Relaxed structures: P213 ZrOS(110) on I4mm BaSrTi2O6(100) [perovskite (110)]

1 cell of ZrOS(110) on 1 of BaSrTi2O6(100), with [001] along [010]; the film is strained by −1.8% and −2.3% in the plane and +2.2% along its normal. The learned potential PET-MAD placed the film on the substrate, for up to three pairs of terminations. DFT then relaxed up to 6 Å on each side of the interface, with the rest of the substrate held and the rest of the film rigid, and the same atoms of each slab alone.

The interface (7 Ba, 62 O, 20 S, 7 Sr, 14 Ti and 20 Zr atoms), relaxed in r2SCAN+rVV10:
130
Lattice="5.5771 0 0 0 7.928 0 0 0 53.76" pbc="T T F"
O 1.207 2.054 6.978
O 4.337 5.779 6.977
Ba 5.574 7.88 7.9
O 2.77 7.865 8.023
Ti 2.512 1.963 8.138
O 2.804 3.895 8.137
Sr 5.548 3.917 8.149
Ti 3.041 5.895 8.146
O 1.213 5.858 9.332
O 4.341 1.905 9.353
O 1.497 1.866 9.627
O 4.062 5.955 9.633
Ti 5.515 1.982 10.863
Ba 2.774 3.931 10.904
O 5.566 3.871 10.859
Ti 0.052 5.98 10.86
O 0.016 7.843 10.87
Sr 2.796 7.917 10.895
O 1.398 1.908 12.266
O 4.179 1.908 12.266
O 1.391 5.872 12.273
O 4.186 5.872 12.273
Ti 2.788 1.984 13.663
O 2.788 3.88 13.663
Sr 0 3.954 13.663
Ti 2.788 5.948 13.663
O 2.788 7.844 13.663
Ba 0 7.895 13.663
O 1.398 1.908 15.061
O 4.179 1.908 15.061
O 1.391 5.872 15.054
O 4.186 5.872 15.054
Ti 0 1.984 16.452
O 0 3.88 16.452
Ba 2.788 3.931 16.452
Ti 0 5.948 16.452
O 0 7.844 16.452
Sr 2.788 7.918 16.452
O 1.398 1.908 17.843
O 4.179 1.908 17.843
O 1.391 5.872 17.85
O 4.186 5.872 17.85
Ti 2.788 1.984 19.241
O 2.788 3.88 19.241
Sr 0 3.954 19.241
Ti 2.788 5.948 19.241
O 2.788 7.844 19.241
Ba 0 7.895 19.241
O 1.429 1.89 20.623
O 1.425 5.886 20.622
O 4.191 1.879 20.664
O 4.199 5.914 20.653
O 0.001 3.877 21.931
Sr 2.758 7.884 21.948
Ti 5.556 1.99 22.027
Ba 2.81 3.936 21.989
Ti 5.521 5.957 22.064
O 0.067 7.845 22.095
O 1.503 2.108 23.373
O 1.421 5.781 23.397
O 4.35 1.965 23.5
O 4.269 5.82 23.484
O 2.764 7.901 24.439
Ti 2.728 1.808 24.721
Sr 0.006 3.781 24.789
Ti 2.629 5.851 24.776
O 3.145 4.016 25.103
Ba 0.004 7.816 25.063
O 1.526 1.785 26.041
O 1.323 5.342 26.048
S 3.446 6.829 26.898
S 4.233 2.238 27.134
Zr 2.745 4.361 27.38
O 0.596 7.658 27.625
Zr 2.014 1.02 28.07
O 1.487 3.04 28.271
O 4.403 4.828 28.637
Zr 4.934 6.884 28.969
O 3.346 0.216 29.497
Zr 0.04 3.533 29.634
S 1.576 5.583 29.593
S 0.592 1 30.266
S 3.372 2.941 30.914
Zr 2.878 0.392 31.531
O 0.537 3.706 31.635
S 4.355 6.217 31.576
Zr 2.085 4.935 32.202
O 1.596 6.919 32.381
O 4.383 0.935 32.884
Zr 4.871 2.931 33.075
S 1.56 1.626 33.678
O 3.335 4.177 33.654
Zr 0.08 7.457 33.696
S 0.601 4.915 34.337
S 3.389 6.901 35.049
S 4.351 2.264 35.708
Zr 2.872 4.359 35.688
O 0.547 7.64 35.729
Zr 2.081 0.958 36.309
O 1.596 2.955 36.505
O 4.383 4.899 37.008
Zr 4.871 6.895 37.199
O 3.335 0.213 37.778
Zr 0.08 3.493 37.82
S 1.56 5.59 37.802
S 0.601 0.951 38.461
S 3.389 2.937 39.172
Zr 2.872 0.395 39.812
S 4.351 6.228 39.831
O 0.547 3.676 39.853
Zr 2.081 4.922 40.433
O 1.596 6.919 40.629
O 4.383 0.935 41.132
Zr 4.871 2.931 41.323
S 1.563 1.631 41.927
O 3.336 4.195 41.891
Zr 0.101 7.483 41.96
S 0.577 4.928 42.63
S 3.385 6.904 43.276
S 4.339 2.291 43.898
Zr 2.862 4.413 43.904
O 0.538 7.658 44.021
Zr 2.113 0.9 44.693
O 1.677 2.961 44.718
O 4.149 4.885 45.425
Zr 4.836 6.909 45.435
Zr 0.081 3.46 45.793
O 3.332 0.092 45.995
S 1.288 5.514 46.388
S 0.487 1.199 46.786

The strained slab of P213 ZrOS(110) alone (20 O, 20 S and 20 Zr atoms), relaxed in r2SCAN+rVV10:
60
Lattice="5.5771 0 0 0 7.928 0 0 0 33.6" pbc="T T F"
S 3.273 6.662 6.793
S 4.088 2.343 7.16
O 0.547 7.769 7.567
Zr 2.892 4.401 7.758
Zr 2.063 0.943 8.11
O 1.392 2.969 8.159
O 4.464 4.889 8.851
Zr 4.909 6.956 8.86
O 3.338 0.212 9.533
Zr 0.088 3.445 9.658
S 1.558 5.575 9.657
S 0.597 0.955 10.287
S 3.367 2.931 10.93
Zr 2.882 0.377 11.585
S 4.347 6.228 11.623
O 0.548 3.671 11.671
Zr 2.082 4.936 12.246
O 1.592 6.918 12.424
O 4.38 0.935 12.926
Zr 4.867 2.931 13.118
S 1.557 1.625 13.72
O 3.331 4.177 13.696
Zr 0.077 7.456 13.739
S 0.598 4.915 14.38
S 3.386 6.9 15.091
S 4.348 2.264 15.75
Zr 2.868 4.358 15.73
O 0.543 7.639 15.771
Zr 2.078 0.957 16.351
O 1.592 2.954 16.547
O 4.38 4.899 17.05
Zr 4.867 6.895 17.241
O 3.331 0.213 17.82
S 1.557 5.589 17.844
Zr 0.077 3.492 17.862
S 0.598 0.951 18.503
S 3.386 2.936 19.215
Zr 2.868 0.394 19.854
O 0.543 3.675 19.895
S 4.348 6.228 19.873
Zr 2.078 4.921 20.475
O 1.592 6.918 20.671
O 4.38 0.935 21.174
Zr 4.867 2.931 21.365
O 3.333 4.194 21.934
S 1.56 1.63 21.969
Zr 0.097 7.482 22.003
S 0.574 4.927 22.672
S 3.382 6.903 23.318
S 4.336 2.291 23.94
Zr 2.859 4.412 23.946
O 0.535 7.657 24.063
Zr 2.11 0.9 24.735
O 1.673 2.961 24.76
O 4.146 4.884 25.468
Zr 4.832 6.908 25.478
Zr 0.078 3.459 25.835
O 3.328 0.092 26.038
S 1.284 5.513 26.43
S 0.484 1.198 26.828
